Relaxed structures from a DFT study of the reaction H2O* → OH* + H* on Si-terminated CoSi2(111) precovered with 10.8 O per nm²

They can include metastable forms and reference structures, such as a clean host or a free molecule. Learned potentials proposed many of the starting structures, and made any amorphous part.

A slab (Co36O12Si72), relaxed in rev-vdW-DF2 with the first 54 atoms held:
120
Lattice="11.3475 0 0 -5.6737 9.8272 0 0 0 25" pbc="T T F"
Si 0 2.184 6
Si 3.783 2.184 6
Si 7.565 2.184 6
Si -1.891 5.46 6
Si 1.891 5.46 6
Si 5.674 5.46 6
Si -3.782 8.735 6
Si 0 8.735 6
Si 3.783 8.735 6
Co 1.891 1.092 6.772
Co 5.674 1.092 6.772
Co 9.456 1.092 6.772
Co 0 4.368 6.772
Co 3.783 4.368 6.772
Co 7.565 4.368 6.772
Co -1.891 7.643 6.772
Co 1.891 7.643 6.772
Co 5.674 7.643 6.772
Si 0 0 7.544
Si 3.783 0 7.544
Si 7.565 0 7.544
Si -1.891 3.276 7.544
Si 1.891 3.276 7.544
Si 5.674 3.276 7.544
Si -3.783 6.552 7.544
Si 0 6.552 7.544
Si 3.783 6.552 7.544
Si 1.891 1.092 9.088
Si 5.674 1.092 9.088
Si 9.456 1.092 9.088
Si 0 4.368 9.088
Si 3.783 4.368 9.088
Si 7.565 4.368 9.088
Si -1.891 7.643 9.088
Si 1.891 7.643 9.088
Si 5.674 7.643 9.088
Co 0 0 9.861
Co 3.783 0 9.861
Co 7.565 0 9.861
Co -1.891 3.276 9.861
Co 1.891 3.276 9.861
Co 5.674 3.276 9.861
Co -3.783 6.552 9.861
Co 0 6.552 9.861
Co 3.783 6.552 9.861
Si 0 2.184 10.633
Si 3.783 2.184 10.633
Si 7.565 2.184 10.633
Si -1.891 5.46 10.633
Si 1.891 5.46 10.633
Si 5.674 5.46 10.633
Si -3.782 8.735 10.633
Si 0 8.735 10.633
Si 3.783 8.735 10.633
Si -1.867 3.28 12.156
Si 1.891 3.263 12.173
Si 5.682 3.309 12.189
Si 3.778 6.524 12.194
Si -3.753 6.559 12.176
Si 0.042 6.556 12.178
Si 5.693 9.75 12.175
Si -1.884 9.807 12.186
Si 1.911 9.766 12.177
Co 0.006 2.133 12.894
Co 3.789 2.208 12.932
Co 7.579 2.165 12.88
Co -1.853 5.486 12.934
Co 1.87 5.416 12.998
Co 5.708 5.505 12.986
Co -3.773 8.691 13.027
Co 0.015 8.718 12.989
Co 3.799 8.677 13.01
Si 9.447 1.037 13.639
Si 7.604 4.38 13.64
Si 1.926 1.083 13.684
Si 5.655 1.099 13.652
Si -0.03 4.307 13.741
Si 3.8 4.415 13.724
Si 1.913 7.599 13.815
Si -1.876 7.653 13.844
Si 5.687 7.657 13.904
Si -0.004 2.054 15.118
Si 7.505 2.161 15.102
Si 3.7 2.437 15.248
Si -1.814 5.614 15.229
Si 1.621 5.449 15.305
Si 6.014 5.564 15.313
Si 0 8.74 15.266
Si 3.883 8.779 15.346
Si -3.747 8.702 15.352
Co 1.974 1.141 15.921
Co 5.611 1.184 15.924
Co 9.39 1.217 15.894
Co 7.849 4.227 15.88
Co 4.003 4.696 15.973
Co -0.388 4.077 16.1
Co 1.877 7.656 16.117
Co 5.789 7.629 16.321
Co -1.784 7.671 16.26
Si 5.722 3.349 16.464
Si 7.45 0.189 16.72
Si 3.82 0.202 16.756
Si 1.273 2.925 17.115
Si 10.87 0.604 17.514
Si -3.255 5.717 17.552
O 3.82 5.932 17.577
Si 2.336 5.375 17.688
O 2.001 8.721 17.661
O 6.848 6.671 17.752
O -1.824 8.828 17.805
O 5.324 8.875 17.771
O 0.949 1.435 17.876
Si -1.637 3.282 17.92
O 8.178 4.05 18.04
Si -0.401 5.344 18.006
O -1.762 6.34 18.041
O 9.687 1.643 18.245
O 2.233 3.777 18.156
O 1.018 6.098 18.4
O -0.8 4.132 19.099
